Relaxed surfaces of In2ZnSnP4 (I-4)

Miller indices refer to the conventional cell with roughly a = 5.8 Å, c = 11.5 Å. A slab's termination, or an adsorbate's site, needn't be the most stable one. Unless it was free, the lattice is the bulk crystal's, which may come from another functional.

A (001) slab (12 In, 24 P, 6 Sn and 6 Zn atoms), relaxed in r2SCAN+rVV10 with the first 28 atoms held:
48
Lattice="8.1533 0 0 0 8.1533 0 0 0 31.5784" pbc="T T F"
P 6.093 0.105 11.544
P 6.136 3.971 11.544
P 2.017 4.182 11.544
P 2.06 8.048 11.544
In 2.038 2.038 12.916
Zn 6.115 2.038 12.916
Zn 2.038 6.115 12.916
In 6.115 6.115 12.916
P 8.048 2.017 14.289
P 4.182 2.06 14.289
P 0.105 6.136 14.289
P 3.971 6.093 14.289
Sn 0 0 15.789
In 4.077 0 15.789
In 0 4.077 15.789
Sn 4.077 4.077 15.789
P 2.017 0.105 17.29
P 2.06 3.971 17.29
P 6.093 4.182 17.29
P 6.136 8.048 17.29
Zn 2.038 2.038 18.662
In 6.115 2.038 18.662
In 2.038 6.115 18.662
Zn 6.115 6.115 18.662
P 3.971 2.017 20.035
P 0.105 2.06 20.035
P 4.182 6.136 20.035
P 8.048 6.093 20.035
In 6.115 2.038 8.255
Zn 6.115 6.115 8.317
P 0.169 6.067 8.412
P 3.907 6.163 8.412
P 3.75 1.985 8.491
P 0.326 2.092 8.491
Sn 0.027 4.143 10.041
In 4.042 4.144 10.016
In 0.035 8.086 10.016
Sn 4.049 8.087 10.041
Sn 0.116 4.16 21.546
Sn 3.961 8.07 21.546
In 4.012 4.148 21.56
In 0.064 8.081 21.56
P 6.177 4.21 23.032
P 6.053 8.02 23.032
P 2.039 5 23.089
P 2.037 7.23 23.089
Zn 6.115 2.038 23.357
In 6.115 6.115 25.1

A (100) slab (8 In, 16 P, 4 Sn and 4 Zn atoms), relaxed in r2SCAN+rVV10:
32
Lattice="5.7652 0 0 0 11.4923 0 0 0 26.0499" pbc="T T F"
P 4.848 2.314 7.122
P 0.61 3.917 7.226
In 2.745 3.086 8.596
Sn 5.367 5.846 8.723
In 5.401 0.6 8.887
Zn 3.517 7.859 9.106
P 4.337 9.969 9.924
P 1.496 7.086 9.989
P 1.521 1.511 10.26
P 4.284 4.229 10.319
In 0.098 8.569 11.525
Sn 2.93 11.386 11.549
Zn 5.712 2.814 11.554
In 2.79 5.685 11.685
P 4.364 1.451 12.949
P 1.269 4.152 13.004
P 1.614 9.898 13.046
P 4.284 7.197 13.101
In 0.092 11.432 14.364
In 2.784 2.823 14.525
Sn 5.718 5.64 14.501
Zn 2.936 8.56 14.496
P 4.363 9.975 15.731
P 1.361 7.257 15.79
P 1.387 1.34 16.061
P 4.311 4.223 16.126
Zn 5.131 2.113 16.944
In 3.247 6.346 17.163
Sn 3.281 0.1 17.327
In 0.138 8.832 17.454
P 2.272 9.663 18.823
P 3.8 8.06 18.928

A (001) slab (6 In, 12 P, 3 Sn and 3 Zn atoms), relaxed in r2SCAN+rVV10 with the first 12 atoms held:
24
Lattice="5.7652 0 0 0 5.7652 0 0 0 30.206" pbc="T T F"
P 1.531 1.382 11.544
P 4.234 4.383 11.544
Zn 2.883 0 12.916
In 0 2.883 12.916
P 4.265 1.352 14.289
P 1.501 4.414 14.289
Sn 0 0 15.789
In 2.883 2.883 15.789
P 1.352 1.501 17.29
P 4.414 4.265 17.29
In 2.883 0 18.662
Zn 0 2.883 18.662
In 2.883 0 6.425
Zn 0 2.883 8.105
P 4.207 1.358 8.468
P 1.558 4.407 8.468
Sn 2.883 2.883 10.048
In 0 0 10.051
P 4.437 1.566 20.004
P 1.328 4.2 20.004
Sn 2.883 2.883 21.525
In 0 0 21.573
P 2.12 0.787 22.942
P 3.645 4.978 22.942

A (110) slab (6 In, 12 P, 3 Sn and 3 Zn atoms), relaxed in r2SCAN+rVV10 with the first 8 atoms held:
24
Lattice="7.0454 0 0 -2.3277 6.6497 0 0 0 24.6585" pbc="T T F"
P 3.522 2.371 11.247
Zn 3.523 0 11.268
In -1.164 3.325 11.268
P -1.043 5.867 11.29
P 2.327 5.873 13.201
Sn 0 0 13.306
In 2.359 3.325 13.306
P -0.057 2.513 13.412
P -1.296 5.79 6.923
P 3.542 2.634 7.089
In 3.17 0.192 7.591
Zn 5.605 3.607 7.652
In -2.288 6.613 9.091
P -0.014 2.521 9.16
Sn 2.369 3.331 9.159
P 2.347 5.832 9.374
In 1.193 6.648 15.348
P 3.684 2.544 15.411
Zn -1.089 3.299 15.41
P -1.157 5.682 15.351
In 6.757 0.239 16.981
Sn 2.065 3.518 16.998
P -0.159 2.672 17.59
P 2.192 5.905 17.651

A (102) slab (10 In, 20 P, 5 Sn and 5 Zn atoms), relaxed in r2SCAN+rVV10 with the first 8 atoms held:
40
Lattice="5.7652 0 0 0 16.2796 0 0 0 22.6756" pbc="T T F"
P 4.234 6.075 11.24
In 0 4.043 11.327
In 0 8.113 11.327
P 4.383 10.257 11.309
Zn 0 12.183 11.327
P 4.414 14.13 11.324
Sn 0 16.253 11.327
P 4.265 1.99 11.436
P 4.242 1.956 7.046
P 4.207 14.357 6.969
P 4.107 6.022 7.09
P 4.118 10.165 7.066
Sn 5.386 4.013 7.702
In 5.399 8.078 7.687
In 5.393 12.299 7.657
Zn 5.344 16.257 7.67
In 2.896 1.992 9.242
Zn 2.949 6.08 9.221
In 2.959 14.259 9.174
P 1.354 16.249 9.201
P 1.534 4.166 9.277
P 1.567 8.018 9.287
Sn 2.881 10.168 9.267
P 1.432 12.204 9.424
P 1.425 12.162 13.238
P 1.525 0.107 13.358
P 1.549 3.937 13.364
Sn 2.891 6.07 13.419
In 2.927 10.1 13.425
In 2.889 14.243 13.381
Zn 2.985 2.02 13.485
P 1.385 8.09 13.464
Sn 5.411 12.122 14.944
In 5.377 0.03 15.004
In 5.365 4.017 14.997
Zn 5.363 8.09 14.956
P 4.04 2.004 15.635
P 4.179 6.173 15.551
P 4.272 10.067 15.616
P 4.181 14.149 15.643

A (121) slab (10 In, 20 P, 5 Sn and 5 Zn atoms), relaxed in r2SCAN+rVV10 with the first 14 atoms held:
40
Lattice="7.0454 0 0 0.0312 10.7755 0 0 0 26.6309" pbc="T T F"
Zn 1.195 8.469 11.285
P 2.391 2.301 11.717
Sn 7.045 1.542 11.914
P 1.196 6.283 12.202
In 5.882 5.391 12.543
P 0.088 9.952 12.767
In 4.718 9.24 13.171
P 5.761 3.029 13.484
Zn 3.523 2.313 13.8
P 4.75 6.921 14.233
Sn 2.359 6.162 14.429
P 3.524 0.127 14.717
In 1.195 10.011 15.058
P 2.416 3.796 15.283
P 3.285 8.552 7.297
P 2.751 10.699 7.571
In 1.417 6.942 8.029
P 1.319 4.471 8.19
In 0.42 0.028 8.565
Zn 6.309 4.093 9.119
P 6.926 8.474 9.264
Sn 4.533 7.793 9.43
P 5.924 1.754 9.619
In 3.528 0.741 9.957
P 4.714 5.384 10.216
In 2.286 4.594 10.57
P 3.394 9.248 11.075
In 7.027 3.125 15.662
P 1.051 7.656 16
Zn 5.812 7.032 16.397
P 6.95 0.753 16.663
Sn 4.578 10.704 17.039
P 5.916 4.808 17.252
In 3.624 3.751 17.634
In 2.705 7.354 17.905
P 4.922 8.458 18.074
Zn 1.406 1.308 18.275
P 3.592 1.463 18.784
Sn 0.488 3.904 18.988
P 2.478 5.343 19.365

A (114) slab (10 In, 20 P, 5 Sn and 5 Zn atoms), relaxed in r2SCAN+rVV10 with the first 16 atoms held:
40
Lattice="8.1533 0 0 4.0766 9.9747 0 0 0 25.0858" pbc="T T F"
Sn 4.077 6.62 10.806
In 8.153 6.62 10.806
P 8.259 9.169 10.846
P 3.971 9.133 10.87
P 2.017 2.51 11.867
P 6.136 2.338 11.988
In 6.115 9.942 11.98
Zn 10.192 9.942 11.98
In 4.077 3.288 13.154
Sn 8.153 3.288 13.154
P 4.182 5.836 13.194
P 8.048 5.801 13.219
P 10.17 9.152 14.215
Zn 6.115 6.609 14.328
In 10.192 6.609 14.328
P 6.136 8.98 14.337
P 6.155 9.208 7.004
P 10.144 9.421 6.98
In 10.188 7.297 8.012
Zn 6.112 7.312 8.089
P 8.245 2.65 8.204
P 3.965 2.575 8.323
Sn 3.997 0.118 8.414
In 0.08 0.158 8.388
Zn 1.983 2.998 9.491
In 6.146 3.024 9.477
P 6.084 5.683 9.606
P 10.221 5.524 9.673
P 3.991 2.43 15.63
P 8.19 2.396 15.573
In 4.004 9.737 15.644
Sn 8.22 9.856 15.565
Zn 1.986 3.412 16.222
In 6.113 3.595 16.316
P 10.278 5.621 16.729
P 5.929 6.053 16.686
In 8.212 6.888 17.291
P 9.031 9.204 17.953
P 11.239 9.164 17.983
Sn 3.865 6.633 18.378

A (123) slab (20 In, 40 P, 10 Sn and 10 Zn atoms), relaxed in r2SCAN+rVV10 with the first 30 atoms held:
80
Lattice="12.8914 0 0 2.5783 13.8528 0 0 0 25.0347" pbc="T T F"
P 3.236 0.614 10.77
P 4.525 7.541 10.77
Zn 12.891 5.983 10.913
Zn 14.181 12.909 10.913
P 1.827 4.491 11.155
P 3.116 11.418 11.155
In 10.313 2.879 11.448
In 11.602 9.806 11.448
P 12.234 1.215 11.662
P 13.523 8.141 11.662
In 9.024 6.702 11.983
In 10.313 13.629 11.983
P 11.064 5.197 12.204
P 12.354 12.123 12.204
Sn 6.446 3.599 12.517
Sn 7.735 10.525 12.517
P 8.392 2.054 12.909
P 9.681 8.98 12.909
Zn 3.867 0.496 13.052
Zn 5.157 7.422 13.052
P 6.984 5.931 13.294
P 8.273 12.857 13.294
In 2.578 4.319 13.587
In 3.867 11.245 13.587
P 4.499 2.654 13.801
P 5.788 9.581 13.801
In 12.891 1.216 14.122
In 14.181 8.142 14.122
P 3.33 6.636 14.342
P 4.619 13.563 14.342
P 4.074 11.803 7.417
P 2.745 10.05 7.638
Sn 8.881 0.899 7.686
Sn 10.569 7.646 7.685
In 0.121 0.001 7.815
P 1.038 2.341 7.89
P 1.834 6.887 8.023
In 11.941 3.895 8.2
In 13.289 10.863 8.165
P 12.7 6.262 8.609
P 13.338 13.295 8.687
P 11.053 9.931 8.912
P 9.649 3.079 8.953
Zn 9.336 11.468 9.21
Zn 7.923 4.602 9.25
P 8.633 6.799 9.396
P 9.765 13.741 9.445
In 3.485 5.525 9.555
In 5.318 1.506 9.721
In 6.68 8.295 9.766
In 5.079 12.164 9.787
P 5.764 3.956 9.948
P 7.241 10.745 10
Sn 2.53 9.018 10.083
Sn 1.309 2.19 10.404
Sn 12.772 12.048 14.669
Sn 11.442 5.235 14.762
P 13.443 3.575 14.931
P 14.769 10.496 14.96
Zn 9.056 2.172 15.159
Zn 10.26 8.544 15.244
P 10.826 0.491 15.471
P 12.283 7.412 15.637
In 9.009 12.649 15.716
In 7.909 5.844 15.81
P 9.748 4.13 16.206
In 6.675 9.546 16.248
In 5.225 2.802 16.317
P 11.072 11.214 16.328
P 7.206 1.179 16.36
Zn 1.753 2.851 16.647
Sn 4.446 6.666 16.568
Sn 5.735 13.591 16.564
Zn 3.068 9.76 16.681
P 8.6 8.071 16.77
In 11.657 13.611 17.309
P 5.949 4.961 17.397
P 7.191 11.83 17.369
P 4.65 8.753 17.841
P 3.304 1.827 17.862

A (211) slab (10 In, 20 P, 5 Sn and 5 Zn atoms), relaxed in r2SCAN+rVV10 with the first 15 atoms held:
40
Lattice="7.0454 0 0 -0.0312 10.7755 0 0 0 26.6811" pbc="T T F"
P 5.971 3.039 11.22
Sn 7.014 9.233 11.573
P 4.623 9.912 11.964
In 5.85 5.384 12.202
P 3.491 6.259 12.582
In 4.687 1.535 12.83
P 2.271 2.327 13.04
Zn 3.492 8.462 13.459
P 1.254 9.194 13.735
Sn 2.328 4.613 14.088
P 6.982 5.292 14.48
In 1.164 0.764 14.717
P 5.849 1.639 15.098
In 7.014 7.691 15.346
P 4.598 8.482 15.556
P 5.678 4.746 7.4
In 0.73 3.438 7.718
P 4.491 0.802 7.868
In 6.989 0.769 8.098
P 3.476 7.687 8.412
Zn 5.474 6.623 8.771
Sn 4.643 3.072 8.977
P 2.35 3.855 9.589
In 3.624 9.892 9.577
P 1.274 0.042 10.126
In 2.412 6.332 10.205
P 6.988 6.949 10.545
Zn 1.163 2.292 10.945
Zn 5.907 3.82 16.042
P 3.642 4.57 16.334
Sn 4.685 10.711 16.689
P 2.249 0.713 17.1
In 3.688 6.943 17.279
In 1.914 3.198 17.536
P 1.34 7.785 17.565
Zn 0.748 9.956 18.077
P 6.7 3.835 18.398
Sn 6.754 6.299 18.612
P 5.655 9.984 18.988
P 4.978 7.91 19.384

A (116) slab (12 In, 24 P, 6 Sn and 6 Zn atoms), relaxed in r2SCAN+rVV10 with the first 16 atoms held:
48
Lattice="8.1533 0 0 0 13.5125 0 0 0 23.5084" pbc="T T F"
In 0 4.887 10.637
Sn 4.077 4.887 10.637
In 2.038 11.643 10.637
Zn 6.115 11.643 10.637
P 2.017 0.655 10.968
P 6.136 0.464 11.057
P 0.105 7.39 11.119
P 3.971 7.35 11.138
Sn 0 1.197 12.371
In 4.077 1.197 12.371
Zn 2.038 7.954 12.371
In 6.115 7.954 12.371
P 6.093 10.477 12.701
P 2.06 10.287 12.791
P 4.182 3.7 12.853
P 8.048 3.661 12.871
P 0.035 1.498 7.281
P 6.143 8.127 7.317
P 1.993 8.281 7.302
P 3.997 1.353 7.441
Sn 3.349 12.539 7.488
In 0.465 12.635 7.556
In 1.989 5.953 7.855
Zn 6.12 6.03 7.991
Zn 1.945 1.633 8.738
In 6.142 1.577 8.755
In 4.112 8.594 8.885
Sn 8.102 8.576 8.872
P 6.09 4.198 9.234
P 2.058 4.01 9.287
P 8.029 11.028 9.391
P 4.207 11.096 9.352
Zn 6.046 4.189 14.168
In 2.081 4.317 14.226
Sn 4.136 10.91 14.15
In 8.09 10.942 14.23
P 6.225 6.507 14.472
P 1.874 6.889 14.491
P 3.993 13.366 14.556
P 0.123 0.07 14.659
In 4.139 7.612 15.299
Zn 2.164 1.062 15.356
In 6.047 1.064 15.437
P 5.144 3.223 16.22
Sn 7.986 7.237 16.24
P 2.905 3.027 16.282
P 4.964 9.819 16.334
P 7.171 9.808 16.345

A (101) slab (12 In, 24 P, 6 Sn and 6 Zn atoms), relaxed in r2SCAN+rVV10 with the first 24 atoms held:
48
Lattice="7.0454 0 0 -2.3277 10.5212 0 0 0 30.4951" pbc="T T F"
Zn 3.523 4.739 11.73
Zn -1.164 9.999 11.73
P 0.057 1.489 12.323
P 2.416 6.75 12.323
In 4.687 1.058 13.019
In 0 6.318 13.019
P 3.524 3.257 13.581
P -1.163 8.518 13.581
In 1.164 2.637 14.307
In 3.523 7.898 14.307
P 0.032 4.789 15.06
P 2.391 10.05 15.06
Sn 4.687 4.217 15.595
Sn 0 9.477 15.595
P 1.043 1.014 16.264
P 3.402 6.274 16.264
Zn 5.85 0.536 16.884
Zn 1.164 5.796 16.884
P 4.743 2.547 17.476
P 0.057 7.807 17.476
In 2.328 2.115 18.172
In 4.687 7.376 18.172
P 1.165 4.315 18.734
P 3.524 9.575 18.734
P 0.412 10.216 7.524
P 1.023 8.188 8.165
P 6.032 2.265 8.326
In 0.436 0.233 8.355
In 3.69 1.584 9.195
In -0.835 7.075 9.499
P 2.525 3.821 9.748
P 4.617 8.933 10.005
Sn 0.212 3.151 10.36
Sn 2.207 8.468 10.461
P 5.826 5.164 11.082
P 3.383 0.015 11.207
In 1.175 8.9 19.422
In 5.887 3.674 19.481
P 2.304 0.528 20.237
P 4.641 5.828 20.217
Sn 6.892 0.172 20.78
Sn 2.397 4.703 20.92
Zn 3.704 1.94 21.338
P 1.021 7 21.331
P 5.904 2.305 21.682
Zn -1.293 7.25 21.655
In 2.829 8.143 22.417
P 4.969 9.128 22.837
